Relaxed structures from a DFT study of GaCl3 adsorbed on a free monolayer of MoS2

They can include metastable forms and reference structures, such as a clean host or a free molecule. Learned potentials proposed many of the starting structures, and made any amorphous part.

A slab (Cl3GaMo16S32), relaxed in r2SCAN+rVV10 with the first atom held:
52
Lattice="12.6927 0 0 -6.3464 10.9922 0 0 0 24" pbc="T T F"
S 1.587 0.916 5
S 4.748 0.916 4.999
S 7.924 0.911 4.996
S 11.104 0.911 4.996
S 0.003 3.658 4.999
S 3.167 3.657 5.039
S 6.331 3.659 4.999
S 9.514 3.652 4.985
S -1.591 6.404 4.98
S 1.584 6.396 4.999
S 4.751 6.396 4.999
S 7.926 6.404 4.98
S 3.167 9.149 4.996
S -3.179 9.155 4.98
S -0.002 9.155 4.985
S 6.337 9.155 4.985
Mo 9.514 1.825 6.548
Mo -1.595 4.574 6.539
Mo 7.93 4.574 6.539
Mo -3.179 7.321 6.534
Mo -0.008 7.323 6.539
Mo 6.343 7.323 6.539
Mo -4.766 10.066 6.539
Mo -1.592 10.066 6.539
Mo 1.58 10.069 6.548
Mo 4.755 10.069 6.548
Mo -0.004 1.826 6.556
Mo 3.168 1.808 6.575
Mo 6.339 1.825 6.555
Mo 1.566 4.581 6.575
Mo 4.768 4.581 6.575
Mo 3.167 7.319 6.555
S 1.571 0.885 8.109
S 4.763 0.884 8.108
S 7.929 0.908 8.107
S 11.098 0.908 8.107
S -0.032 3.661 8.108
S 3.167 3.657 8.128
S 6.366 3.661 8.109
S 9.514 3.661 8.098
S -1.597 6.408 8.094
S 1.565 6.425 8.109
S 4.77 6.425 8.109
S 7.932 6.408 8.094
S -3.179 9.147 8.094
S -0.009 9.151 8.098
S 3.167 9.155 8.107
S 6.344 9.151 8.098
Ga 3.164 3.653 10.713
Cl 1.348 2.613 11.121
Cl 4.971 2.599 11.122
Cl 3.172 5.744 11.124
